Relaxed structures from a DFT study of interstitial C at the Si core of the basal 90° Shockley partial in SiC (P63mc)

They can include metastable forms and reference structures, such as a clean host or a free molecule. Learned potentials proposed many of the starting structures, and made any amorphous part.

The defect in the dipole's cell (C449Si448, charge -1, net moment 1 μB), relaxed in r2SCAN:
897
Lattice="19.5527 -20.1928 -1.5565 17.7566 20.1928 1.5522 0 0 12.3107" pbc="T T T"
Si 8.977 -2.386 -0.185
C 8.892 -5.502 -0.064
C 17.575 -17.969 -0.006
Si 19.364 -17.344 -0.004
C 19.45 -15.45 -0.007
Si 15.933 -14.8 -0.005
Si 21.239 -14.823 -0.009
C 15.968 -12.908 -0.008
C 21.282 -12.92 -0.012
Si 14.203 -12.279 -0.01
Si 19.51 -12.288 -0.011
Si 24.852 -12.307 -0.02
C 14.205 -10.404 -0.013
C 19.522 -10.395 -0.012
C 24.867 -10.397 -0.016
Si 12.43 -9.792 -0.016
Si 17.743 -9.767 -0.012
Si 28.434 -9.762 -0.019
Si 23.088 -9.749 -0.013
C 12.414 -7.917 -0.02
C 17.724 -7.873 -0.011
C 23.085 -7.837 -0.012
C 28.448 -7.837 -0.013
Si 8.885 -7.351 -0.037
Si 14.174 -7.284 -0.013
Si 19.495 -7.238 -0.011
Si 24.871 -7.184 -0.013
Si 30.244 -7.219 -0.014
C 14.134 -5.406 -0.01
C 19.443 -5.349 -0.01
C 24.851 -5.27 -0.011
C 30.281 -5.32 -0.011
Si 10.648 -4.887 -0.02
Si 5.411 -4.811 -0.021
Si 15.88 -4.749 -0.007
Si 21.211 -4.7 -0.012
Si 32.095 -4.707 -0.006
Si 26.647 -4.576 0.003
C 10.655 -3.056 -0.009
C 5.493 -2.924 -0.018
C 15.777 -2.857 0
C 21.091 -2.807 -0.013
C 32.196 -2.809 0.001
Si 13.992 -2.255 0.003
Si 3.792 -2.237 0.013
Si 19.272 -2.195 -0.006
Si 24.683 -2.09 -0.01
Si 30.406 -2.149 -0.017
C 13.785 -0.367 0.027
C 19.044 -0.311 0.002
C 30.717 -0.26 0.016
C 36.007 -0.307 0.003
C 26.606 -2.615 0.054
C 4.055 -0.345 0.075
Si 5.931 0.244 0.125
Si 11.991 0.227 0.071
Si 27.351 0.539 0.451
Si 9.406 0.204 1.202
C 8.074 -3.026 1.363
Si 25.134 0.522 1.378
C 8.965 2.094 1.413
C 20.229 -17.98 1.539
Si 22.036 -17.362 1.54
C 22.116 -15.465 1.532
C 16.805 -15.433 1.533
Si 18.581 -14.809 1.531
Si 23.916 -14.85 1.523
C 13.324 -12.882 1.531
C 18.622 -12.912 1.529
C 23.952 -12.938 1.521
Si 16.855 -12.282 1.529
Si 22.177 -12.293 1.525
C 11.55 -10.408 1.525
C 16.861 -10.399 1.527
C 22.193 -10.392 1.525
C 27.54 -10.411 1.52
Si 9.774 -9.804 1.52
Si 15.085 -9.778 1.527
Si 20.411 -9.759 1.527
Si 25.763 -9.75 1.522
C 9.767 -7.939 1.509
C 15.066 -7.894 1.525
C 20.397 -7.859 1.528
C 25.767 -7.829 1.525
Si 11.532 -7.325 1.524
Si 16.828 -7.257 1.528
Si 22.175 -7.218 1.527
Si 27.554 -7.179 1.524
C 6.259 -5.453 1.515
C 11.512 -5.464 1.528
C 16.778 -5.371 1.531
C 22.13 -5.324 1.527
C 27.565 -5.258 1.53
Si 8.032 -4.875 1.456
Si 13.246 -4.788 1.529
Si 18.534 -4.724 1.53
Si 23.908 -4.661 1.523
Si 29.395 -4.66 1.529
C 2.892 -2.87 1.544
C 13.17 -2.897 1.541
C 18.417 -2.832 1.534
C 23.795 -2.767 1.52
C 29.472 -2.766 1.54
Si 6.374 -2.357 1.527
Si 11.399 -2.312 1.525
Si 16.615 -2.217 1.541
Si 21.954 -2.169 1.525
Si 33.133 -2.184 1.541
C 21.694 -0.288 1.526
C 33.384 -0.29 1.535
Si 19.896 0.329 1.538
Si 35.169 0.33 1.543
C 14.379 2.176 1.549
C 19.719 2.223 1.539
C 24.915 2.377 1.535
Si 5.178 2.797 1.546
Si 10.751 2.756 1.515
Si 16.151 2.82 1.544
Si 21.463 2.869 1.535
C 5.245 4.697 1.536
C 10.685 4.658 1.53
C 16.064 4.711 1.54
C 21.389 4.756 1.54
Si 7.053 5.308 1.508
Si 12.467 5.313 1.538
Si 17.835 5.355 1.539
Si 23.141 5.413 1.545
Si 28.42 5.458 1.549
C 7.076 7.229 1.526
C 12.443 7.223 1.539
C 17.796 7.251 1.54
C 23.114 7.292 1.543
C 28.423 7.324 1.543
Si 10.654 7.851 1.536
Si 16.012 7.868 1.541
Si 21.339 7.892 1.54
Si 26.648 7.918 1.541
C 10.659 9.767 1.54
C 16.008 9.762 1.542
C 21.328 9.77 1.54
C 26.644 9.78 1.534
Si 14.23 10.398 1.542
Si 19.558 10.398 1.541
Si 24.868 10.387 1.537
C 14.256 12.303 1.546
C 19.573 12.288 1.544
C 24.868 12.255 1.533
Si 16.042 12.927 1.547
Si 21.348 12.901 1.541
C 21.392 14.783 1.543
Si 27.685 -2.067 1.601
C 11.155 -0.422 1.592
C 1.345 -0.317 1.557
C 16.39 -0.332 1.56
Si 3.15 0.303 1.571
Si 14.57 0.283 1.583
Si 29.968 0.376 1.586
C 3.35 2.195 1.554
C 30.082 2.283 1.57
Si 31.852 2.886 1.556
Si 26.653 3.005 1.595
C 31.917 4.776 1.55
C 26.657 4.859 1.57
C 16.101 14.82 1.551
Si 17.895 15.449 1.551
C 18.01 17.345 1.559
Si 16.259 17.99 1.559
C 6.745 -0.521 1.761
C 28.218 -0.235 1.864
C 8.277 -0.526 2.473
Si 8.81 -2.357 2.906
Si 8.885 -7.338 3.044
C 8.881 -5.478 3.019
Si 10.621 -4.831 3.049
Si 24.693 -2.11 3.036
C 24.413 -0.227 2.989
Si 22.565 0.363 3.039
Si 7.939 2.719 2.972
C 7.951 4.641 3.026
C 17.575 -17.966 3.077
Si 19.363 -17.342 3.077
C 19.45 -15.448 3.072
Si 15.948 -14.782 3.072
Si 21.237 -14.822 3.069
C 15.977 -12.897 3.07
C 21.281 -12.92 3.065
Si 14.208 -12.278 3.07
Si 19.51 -12.287 3.068
Si 24.854 -12.31 3.057
C 14.207 -10.404 3.067
C 19.521 -10.395 3.067
C 24.868 -10.398 3.061
Si 12.433 -9.795 3.064
Si 17.743 -9.767 3.068
Si 23.086 -9.753 3.065
Si 28.434 -9.759 3.06
C 12.42 -7.926 3.059
C 17.724 -7.874 3.067
C 23.081 -7.843 3.066
C 28.446 -7.831 3.066
Si 14.176 -7.285 3.063
Si 19.495 -7.239 3.067
Si 24.864 -7.193 3.064
Si 30.24 -7.209 3.073
C 14.137 -5.407 3.064
C 19.442 -5.35 3.069
C 24.839 -5.285 3.062
C 30.272 -5.295 3.083
Si 5.411 -4.816 3.065
Si 15.879 -4.747 3.07
Si 21.21 -4.702 3.067
Si 32.095 -4.702 3.076
Si 26.631 -4.616 3.06
C 5.498 -2.938 3.074
C 10.577 -2.937 3.056
C 15.773 -2.854 3.077
C 21.091 -2.81 3.067
C 32.195 -2.808 3.088
C 26.579 -2.692 3.058
Si 3.786 -2.247 3.083
Si 13.983 -2.249 3.085
Si 19.274 -2.198 3.072
Si 30.423 -2.111 3.083
C 13.698 -0.367 3.139
C 3.971 -0.348 3.115
C 19.053 -0.314 3.074
C 36.013 -0.305 3.092
C 30.846 -0.248 3.081
Si 5.764 0.241 3.149
Si 0.506 0.32 3.103
Si 17.251 0.31 3.086
Si 32.582 0.356 3.085
C 6.065 2.131 3.069
C 11.66 2.118 3.086
C 17.067 2.204 3.08
C 22.35 2.251 3.073
C 32.714 2.253 3.089
C 27.528 2.388 3.143
Si 13.451 2.781 3.088
Si 18.823 2.843 3.076
Si 24.07 2.927 3.084
Si 34.484 2.868 3.086
Si 29.278 3.001 3.1
C 13.375 4.679 3.079
C 18.736 4.731 3.077
C 24.025 4.806 3.088
C 29.298 4.855 3.086
Si 9.756 5.278 3.064
Si 15.155 5.333 3.08
Si 20.496 5.376 3.077
Si 31.068 5.435 3.087
Si 25.773 5.46 3.095
C 9.756 7.205 3.074
C 15.121 7.236 3.08
C 20.459 7.266 3.078
C 25.763 7.325 3.084
Si 7.977 7.863 3.068
Si 13.333 7.857 3.08
Si 18.681 7.879 3.079
Si 23.989 7.913 3.079
Si 29.309 7.92 3.081
C 13.334 9.761 3.082
C 18.672 9.766 3.08
C 23.982 9.779 3.076
Si 11.556 10.412 3.081
Si 16.899 10.398 3.081
Si 22.21 10.395 3.078
C 11.577 12.329 3.087
C 16.922 12.295 3.084
C 22.218 12.275 3.079
Si 13.372 12.943 3.086
Si 18.701 12.918 3.084
Si 23.992 12.871 3.072
C 13.424 14.839 3.092
C 18.758 14.808 3.088
Si 20.541 15.429 3.085
Si 15.23 15.461 3.092
C 15.344 17.358 3.099
Si 18.914 17.979 3.099
Si 11.821 0.218 3.187
Si 27.902 0.58 3.477
Si 8.339 0.214 4.295
C 8.06 -3.006 4.496
Si 29.987 0.544 4.531
C 8.793 2.081 4.503
C 20.223 -17.979 4.617
Si 22.031 -17.359 4.617
C 22.114 -15.464 4.607
C 16.801 -15.437 4.613
Si 18.579 -14.811 4.612
Si 23.915 -14.848 4.598
C 13.322 -12.888 4.608
C 18.621 -12.914 4.608
C 23.951 -12.938 4.597
Si 16.854 -12.283 4.61
Si 22.176 -12.294 4.603
C 11.55 -10.409 4.603
C 16.86 -10.399 4.608
C 22.192 -10.394 4.604
C 27.54 -10.412 4.596
Si 9.774 -9.806 4.596
Si 15.085 -9.777 4.607
Si 20.411 -9.759 4.606
Si 25.762 -9.751 4.6
C 9.768 -7.942 4.583
C 15.065 -7.892 4.604
C 20.397 -7.859 4.606
C 25.765 -7.83 4.603
Si 11.531 -7.323 4.589
Si 16.828 -7.257 4.606
Si 22.176 -7.218 4.605
Si 27.55 -7.179 4.605
C 6.26 -5.459 4.597
C 11.511 -5.458 4.582
C 16.777 -5.372 4.608
C 22.133 -5.322 4.605
C 27.543 -5.249 4.612
Si 8.023 -4.867 4.556
Si 13.252 -4.799 4.603
Si 18.533 -4.725 4.608
Si 23.914 -4.662 4.602
Si 29.347 -4.607 4.607
C 2.895 -2.864 4.625
C 13.184 -2.919 4.612
C 18.417 -2.833 4.611
C 23.82 -2.758 4.596
C 29.348 -2.632 4.61
Si 11.418 -2.365 4.626
Si 6.378 -2.298 4.61
Si 16.617 -2.218 4.615
Si 21.965 -2.167 4.602
Si 33.137 -2.179 4.619
Si 27.384 -2.072 4.645
C 16.404 -0.332 4.621
C 21.717 -0.286 4.584
C 33.382 -0.287 4.635
Si 14.596 0.285 4.639
Si 19.904 0.33 4.603
Si 35.166 0.334 4.634
Si 25.112 0.396 4.598
C 3.363 2.189 4.64
C 14.395 2.178 4.621
C 19.717 2.222 4.612
C 24.95 2.298 4.619
C 30.149 2.401 4.632
Si 10.681 2.683 4.598
Si 5.198 2.783 4.63
Si 16.159 2.823 4.618
Si 21.46 2.866 4.61
Si 31.896 2.937 4.629
Si 26.656 3.003 4.646
C 10.652 4.617 4.609
C 5.252 4.688 4.617
C 16.069 4.713 4.617
C 21.387 4.755 4.613
C 31.941 4.811 4.624
C 26.652 4.86 4.634
Si 7.06 5.294 4.588
Si 12.45 5.293 4.615
Si 17.837 5.357 4.616
Si 23.133 5.424 4.613
Si 28.42 5.455 4.629
C 7.078 7.221 4.603
C 12.434 7.212 4.616
C 17.797 7.252 4.617
C 23.109 7.3 4.615
C 28.423 7.324 4.623
Si 10.651 7.852 4.613
Si 16.013 7.869 4.618
Si 21.336 7.895 4.616
Si 26.648 7.924 4.619
C 10.658 9.767 4.617
C 16.009 9.763 4.62
C 21.326 9.772 4.617
C 26.644 9.784 4.612
Si 14.232 10.4 4.62
Si 19.556 10.398 4.619
Si 24.868 10.391 4.614
C 14.257 12.304 4.624
C 19.573 12.288 4.622
C 24.869 12.261 4.61
Si 16.044 12.927 4.624
Si 21.347 12.901 4.62
C 16.104 14.82 4.629
C 21.391 14.781 4.622
Si 17.896 15.45 4.629
C 18.013 17.347 4.638
Si 16.262 17.991 4.639
C 6.594 -0.402 4.69
C 1.358 -0.316 4.654
C 26.866 -0.249 4.718
Si 3.177 0.298 4.674
C 11.025 -0.535 4.836
C 9.483 -0.555 5.513
Si 8.977 -2.386 5.971
Si 21.237 -14.825 6.148
C 15.966 -12.91 6.147
C 21.281 -12.922 6.144
Si 14.202 -12.281 6.148
Si 19.509 -12.289 6.147
Si 24.852 -12.308 6.135
C 14.204 -10.405 6.145
C 19.521 -10.397 6.145
C 24.866 -10.398 6.139
Si 12.43 -9.792 6.142
Si 17.743 -9.767 6.146
Si 23.085 -9.753 6.143
Si 28.435 -9.764 6.135
C 12.414 -7.917 6.136
C 17.724 -7.874 6.146
C 23.08 -7.844 6.144
C 28.448 -7.839 6.139
Si 8.885 -7.352 6.119
Si 14.174 -7.284 6.143
Si 19.495 -7.239 6.146
Si 24.863 -7.195 6.144
Si 30.24 -7.212 6.135
C 8.892 -5.503 6.092
C 14.134 -5.407 6.146
C 19.443 -5.349 6.146
C 24.835 -5.287 6.147
C 30.27 -5.297 6.13
Si 10.648 -4.887 6.136
Si 5.411 -4.811 6.135
Si 15.88 -4.749 6.148
Si 21.211 -4.701 6.145
Si 32.088 -4.696 6.144
C 10.655 -3.056 6.146
C 5.493 -2.924 6.138
C 21.094 -2.807 6.142
C 32.175 -2.794 6.144
Si 19.274 -2.196 6.148
Si 30.388 -2.111 6.138
C 19.051 -0.312 6.146
C 24.279 -0.253 6.142
C 30.683 -0.222 6.121
Si 22.513 0.353 6.145
Si 32.503 0.362 6.148
C 11.687 2.119 6.141
C 22.338 2.251 6.146
Si 7.95 2.723 6.091
Si 24.051 2.949 6.137
C 7.955 4.644 6.125
C 24.016 4.822 6.142
Si 9.757 5.281 6.144
Si 7.977 7.863 6.145
C 17.564 -17.97 6.158
Si 19.357 -17.346 6.157
C 19.447 -15.452 6.152
Si 15.929 -14.802 6.15
Si 26.627 -4.625 6.172
C 15.777 -2.858 6.155
C 26.57 -2.7 6.214
Si 13.993 -2.255 6.158
Si 3.792 -2.237 6.169
Si 24.656 -2.112 6.171
C 13.785 -0.368 6.181
C 4.055 -0.345 6.232
C 36.001 -0.305 6.176
Si 11.991 0.228 6.226
Si 0.491 0.322 6.182
Si 17.241 0.31 6.161
C 6.096 2.141 6.186
C 17.064 2.203 6.159
C 32.699 2.252 6.168
C 27.507 2.399 6.182
Si 13.464 2.792 6.152
Si 18.821 2.842 6.154
Si 34.476 2.864 6.169
Si 29.268 2.962 6.171
C 13.38 4.686 6.154
C 18.736 4.731 6.154
C 29.291 4.832 6.169
Si 15.158 5.337 6.154
Si 20.496 5.376 6.153
Si 31.061 5.426 6.163
Si 25.768 5.47 6.16
C 9.757 7.207 6.15
C 15.123 7.238 6.156
C 20.46 7.266 6.155
C 25.762 7.332 6.157
Si 13.333 7.856 6.154
Si 18.681 7.879 6.157
Si 23.987 7.914 6.154
Si 29.309 7.92 6.161
C 13.335 9.76 6.157
C 18.672 9.766 6.158
C 23.981 9.78 6.153
Si 11.557 10.41 6.156
Si 16.899 10.398 6.159
Si 22.21 10.396 6.156
C 11.58 12.325 6.16
C 16.922 12.296 6.163
C 22.218 12.275 6.157
Si 13.373 12.943 6.163
Si 18.702 12.919 6.162
Si 23.992 12.868 6.152
C 13.426 14.841 6.168
C 18.758 14.809 6.167
Si 20.542 15.432 6.165
Si 15.231 15.462 6.169
C 15.345 17.359 6.176
Si 18.916 17.98 6.181
Si 5.931 0.244 6.281
Si 27.201 0.573 6.335
Si 9.406 0.204 7.357
C 8.074 -3.027 7.518
Si 8.032 -4.876 7.612
Si 25.098 0.578 7.65
C 8.966 2.094 7.568
C 20.225 -17.982 7.696
Si 22.033 -17.363 7.696
C 22.115 -15.467 7.688
C 16.791 -15.443 7.69
Si 23.916 -14.85 7.679
Si 18.572 -14.815 7.689
C 13.319 -12.897 7.686
C 18.618 -12.917 7.685
C 23.952 -12.939 7.677
Si 16.85 -12.289 7.686
Si 22.177 -12.294 7.682
C 11.549 -10.412 7.682
C 16.859 -10.403 7.684
C 22.192 -10.394 7.682
C 27.541 -10.412 7.675
Si 9.774 -9.807 7.677
Si 15.084 -9.78 7.683
Si 20.41 -9.76 7.684
Si 25.762 -9.753 7.678
C 9.767 -7.942 7.665
C 15.066 -7.895 7.681
C 20.396 -7.86 7.684
C 25.767 -7.833 7.681
Si 11.532 -7.326 7.68
Si 16.828 -7.257 7.684
Si 22.174 -7.219 7.684
Si 27.556 -7.191 7.683
C 6.259 -5.454 7.671
C 11.512 -5.464 7.684
C 16.778 -5.371 7.686
C 22.128 -5.325 7.685
C 27.569 -5.282 7.686
Si 13.246 -4.788 7.684
Si 18.534 -4.724 7.686
Si 23.907 -4.665 7.689
Si 29.393 -4.67 7.686
C 2.892 -2.87 7.7
C 13.17 -2.897 7.696
C 18.418 -2.831 7.688
C 23.792 -2.774 7.696
C 29.465 -2.773 7.687
Si 6.375 -2.357 7.683
Si 11.399 -2.312 7.681
Si 16.616 -2.216 7.695
Si 21.953 -2.166 7.688
Si 33.115 -2.182 7.694
Si 27.666 -2.114 7.709
C 11.156 -0.422 7.747
C 1.345 -0.318 7.716
C 16.391 -0.331 7.711
C 21.67 -0.287 7.677
C 28.17 -0.257 7.658
C 33.317 -0.286 7.706
Si 3.15 0.303 7.729
Si 14.571 0.283 7.737
Si 19.885 0.33 7.687
Si 35.135 0.331 7.709
Si 29.901 0.387 7.698
C 3.349 2.194 7.711
C 14.38 2.176 7.703
C 19.714 2.224 7.691
C 30.071 2.277 7.707
C 24.887 2.431 7.685
Si 5.178 2.797 7.702
Si 10.751 2.756 7.67
Si 16.152 2.82 7.698
Si 21.459 2.87 7.688
Si 31.841 2.883 7.706
Si 26.63 3.053 7.701
C 5.245 4.697 7.692
C 10.686 4.657 7.685
C 16.065 4.711 7.695
C 21.388 4.757 7.692
C 31.912 4.772 7.703
C 26.649 4.891 7.7
Si 7.053 5.308 7.664
Si 12.468 5.313 7.693
Si 17.836 5.355 7.694
Si 23.138 5.418 7.693
Si 28.422 5.457 7.706
C 7.076 7.229 7.681
C 12.443 7.222 7.694
C 17.797 7.251 7.695
C 23.113 7.296 7.694
C 28.426 7.324 7.7
Si 10.654 7.85 7.691
Si 16.012 7.868 7.696
Si 21.338 7.893 7.694
Si 26.648 7.918 7.7
C 10.659 9.765 7.694
C 16.008 9.762 7.698
C 21.327 9.771 7.695
C 26.644 9.78 7.691
Si 14.231 10.398 7.698
Si 19.557 10.398 7.697
Si 24.867 10.386 7.692
C 14.257 12.303 7.701
C 19.574 12.289 7.7
C 24.868 12.254 7.689
Si 16.043 12.927 7.702
Si 21.348 12.901 7.697
C 16.102 14.821 7.707
C 21.392 14.783 7.7
Si 17.895 15.449 7.707
C 18.009 17.346 7.716
Si 16.258 17.992 7.716
C 6.746 -0.522 7.916
C 8.278 -0.527 8.628
Si 27.122 0.599 8.906
Si 8.811 -2.357 9.061
Si 7.939 2.719 9.128
C 17.561 -17.971 9.23
Si 19.354 -17.346 9.231
C 19.444 -15.452 9.227
Si 15.926 -14.804 9.229
Si 21.234 -14.824 9.224
C 15.966 -12.912 9.225
C 21.279 -12.921 9.221
Si 14.201 -12.286 9.225
Si 19.507 -12.29 9.223
Si 24.854 -12.31 9.213
C 14.206 -10.41 9.222
C 19.521 -10.397 9.223
C 24.869 -10.399 9.218
Si 12.432 -9.798 9.219
Si 17.742 -9.769 9.223
Si 23.088 -9.752 9.22
Si 28.434 -9.763 9.217
C 12.421 -7.928 9.214
C 17.724 -7.875 9.223
C 23.084 -7.841 9.221
C 28.448 -7.839 9.223
Si 8.885 -7.339 9.199
Si 14.176 -7.285 9.218
Si 19.495 -7.239 9.223
Si 24.869 -7.189 9.221
Si 30.244 -7.223 9.222
C 8.881 -5.479 9.175
C 14.137 -5.407 9.219
C 19.442 -5.349 9.225
C 24.849 -5.281 9.221
C 30.281 -5.326 9.225
Si 5.411 -4.817 9.22
Si 10.621 -4.832 9.204
Si 15.879 -4.747 9.225
Si 21.21 -4.701 9.224
Si 32.092 -4.707 9.228
Si 26.653 -4.605 9.218
C 5.498 -2.939 9.229
C 10.578 -2.937 9.211
C 15.774 -2.853 9.232
C 21.088 -2.809 9.225
C 32.19 -2.807 9.233
C 26.631 -2.682 9.216
Si 3.787 -2.247 9.239
Si 13.983 -2.248 9.24
Si 19.271 -2.195 9.228
Si 24.705 -2.085 9.214
C 19.042 -0.311 9.227
C 35.997 -0.306 9.245
C 24.274 -0.226 9.182
Si 17.246 0.311 9.24
Si 22.503 0.36 9.209
C 6.066 2.131 9.225
C 11.66 2.118 9.241
C 17.065 2.204 9.235
C 32.672 2.239 9.25
C 22.33 2.257 9.229
C 27.485 2.394 9.217
Si 13.452 2.781 9.243
Si 18.821 2.844 9.231
Si 29.24 2.937 9.243
Si 34.456 2.857 9.246
Si 24.043 2.958 9.24
C 7.952 4.641 9.181
C 13.375 4.678 9.234
C 18.737 4.732 9.232
C 24.015 4.826 9.241
C 29.285 4.814 9.241
Si 9.757 5.277 9.219
Si 15.156 5.333 9.235
Si 20.497 5.377 9.232
Si 31.051 5.413 9.243
C 9.757 7.204 9.229
C 15.122 7.236 9.235
C 20.461 7.267 9.233
C 25.766 7.318 9.242
Si 7.977 7.862 9.223
Si 13.333 7.856 9.235
Si 18.682 7.879 9.234
Si 23.99 7.908 9.236
Si 29.307 7.914 9.239
C 13.335 9.76 9.236
C 18.672 9.766 9.235
C 23.983 9.775 9.232
Si 11.556 10.411 9.232
Si 16.899 10.398 9.237
Si 22.211 10.394 9.234
C 11.576 12.327 9.232
C 16.922 12.295 9.24
C 22.218 12.274 9.235
Si 13.37 12.945 9.237
Si 18.701 12.919 9.24
Si 23.992 12.87 9.228
C 13.42 14.843 9.24
C 18.757 14.808 9.244
Si 20.541 15.429 9.241
Si 15.225 15.465 9.244
C 15.332 17.364 9.249
Si 30.401 -2.153 9.251
C 13.699 -0.367 9.294
C 3.973 -0.349 9.27
C 30.656 -0.255 9.274
Si 5.765 0.241 9.304
Si 11.821 0.219 9.342
Si 0.498 0.319 9.257
Si 32.472 0.348 9.259
Si 25.774 5.45 9.253
Si 18.913 17.979 9.255
Si 8.34 0.214 10.45
C 26.756 -0.163 10.473
C 9.768 -7.944 10.738
Si 11.531 -7.323 10.743
C 11.511 -5.458 10.737
Si 8.023 -4.867 10.711
C 8.06 -3.006 10.651
Si 25.065 0.451 10.733
C 8.794 2.081 10.659
Si 7.061 5.294 10.743
C 20.225 -17.98 10.767
Si 22.031 -17.36 10.769
C 22.115 -15.464 10.761
C 16.794 -15.442 10.767
Si 18.574 -14.814 10.765
Si 23.915 -14.848 10.753
C 13.319 -12.896 10.765
C 18.619 -12.916 10.763
C 23.952 -12.938 10.752
Si 16.851 -12.288 10.763
Si 22.177 -12.293 10.758
C 11.55 -10.413 10.757
C 16.859 -10.402 10.761
C 22.193 -10.392 10.759
C 27.54 -10.413 10.752
Si 9.774 -9.808 10.751
Si 15.084 -9.778 10.76
Si 20.412 -9.758 10.76
Si 25.763 -9.75 10.756
C 15.065 -7.893 10.759
C 20.399 -7.857 10.761
C 25.768 -7.829 10.759
Si 16.828 -7.256 10.761
Si 22.179 -7.215 10.76
Si 27.552 -7.174 10.763
C 6.26 -5.46 10.752
C 16.776 -5.371 10.763
C 22.137 -5.318 10.761
C 27.558 -5.249 10.769
Si 13.252 -4.799 10.758
Si 18.533 -4.724 10.764
Si 23.921 -4.654 10.757
Si 29.382 -4.645 10.76
C 2.894 -2.865 10.779
C 13.185 -2.919 10.768
C 18.415 -2.832 10.767
C 23.823 -2.757 10.755
C 29.432 -2.757 10.763
Si 11.418 -2.365 10.781
Si 6.379 -2.298 10.765
Si 16.616 -2.217 10.771
Si 21.961 -2.161 10.758
Si 33.128 -2.188 10.774
Si 27.534 -1.968 10.82
C 6.595 -0.402 10.845
C 1.359 -0.318 10.803
C 16.403 -0.331 10.778
C 21.665 -0.285 10.751
C 33.345 -0.294 10.779
Si 3.177 0.298 10.827
Si 14.595 0.285 10.795
Si 19.88 0.33 10.765
Si 35.143 0.329 10.781
Si 29.812 0.416 10.841
C 3.364 2.188 10.794
C 14.395 2.179 10.777
C 19.71 2.224 10.771
C 24.902 2.337 10.77
C 30.053 2.296 10.795
Si 10.682 2.683 10.754
Si 5.198 2.783 10.785
Si 16.159 2.823 10.774
Si 21.454 2.871 10.768
Si 26.647 2.933 10.803
Si 31.827 2.884 10.788
C 10.653 4.617 10.765
C 5.253 4.687 10.772
C 16.069 4.713 10.773
C 21.386 4.758 10.772
C 26.656 4.816 10.789
C 31.91 4.772 10.783
Si 12.451 5.293 10.77
Si 17.838 5.356 10.772
Si 23.134 5.425 10.776
Si 28.416 5.43 10.784
C 7.079 7.221 10.758
C 12.435 7.211 10.771
C 17.798 7.252 10.773
C 23.11 7.299 10.775
C 28.423 7.307 10.777
Si 10.652 7.851 10.768
Si 16.013 7.868 10.773
Si 21.337 7.894 10.773
Si 26.65 7.913 10.777
C 10.659 9.766 10.771
C 16.008 9.762 10.775
C 21.326 9.771 10.773
C 26.645 9.776 10.769
Si 14.231 10.4 10.774
Si 19.557 10.398 10.775
Si 24.87 10.386 10.77
C 14.255 12.305 10.776
C 19.573 12.288 10.777
C 24.869 12.257 10.766
Si 16.042 12.928 10.778
Si 21.348 12.899 10.775
C 16.1 14.822 10.782
C 21.391 14.78 10.778
Si 17.894 15.45 10.783
C 18.007 17.348 10.792
Si 16.254 17.991 10.792
C 11.026 -0.535 10.991
C 28.093 -0.209 11.261
C 9.484 -0.555 11.668
Si 7.95 2.723 12.246
C 24.25 -0.238 12.255
Si 0.495 0.32 12.328
Si 17.238 0.31 12.323
Si 32.51 0.346 12.321
Si 22.494 0.361 12.284
C 6.096 2.141 12.341
C 11.687 2.119 12.297
C 17.063 2.204 12.317
C 32.682 2.24 12.322
C 22.335 2.256 12.305
Si 13.464 2.792 12.307
Si 18.82 2.842 12.312
Si 24.053 2.949 12.302
Si 29.24 2.94 12.344
Si 34.464 2.859 12.321
C 7.955 4.644 12.281
C 13.38 4.686 12.309
C 18.736 4.731 12.312
C 24.019 4.818 12.313
C 29.286 4.816 12.329
Si 9.757 5.281 12.299
Si 15.158 5.336 12.31
Si 20.496 5.376 12.312
Si 25.78 5.438 12.323
Si 31.052 5.414 12.322
C 9.758 7.207 12.306
C 15.123 7.237 12.311
C 20.46 7.266 12.312
C 25.768 7.31 12.315
Si 7.977 7.863 12.3
Si 13.334 7.856 12.309
Si 18.681 7.879 12.313
Si 23.992 7.905 12.313
Si 29.307 7.914 12.313
C 13.336 9.759 12.312
C 18.672 9.766 12.314
C 23.984 9.774 12.309
Si 11.558 10.408 12.312
Si 16.899 10.398 12.314
Si 22.212 10.392 12.311
C 11.58 12.319 12.316
C 16.921 12.296 12.317
C 22.219 12.272 12.312
Si 13.372 12.941 12.317
Si 18.701 12.919 12.317
Si 23.993 12.867 12.307
C 13.426 14.838 12.321
C 18.757 14.809 12.321
Si 20.541 15.431 12.319
Si 15.228 15.461 12.323
C 15.341 17.359 12.33
Si 18.915 17.979 12.334
C 27.486 2.376 12.388
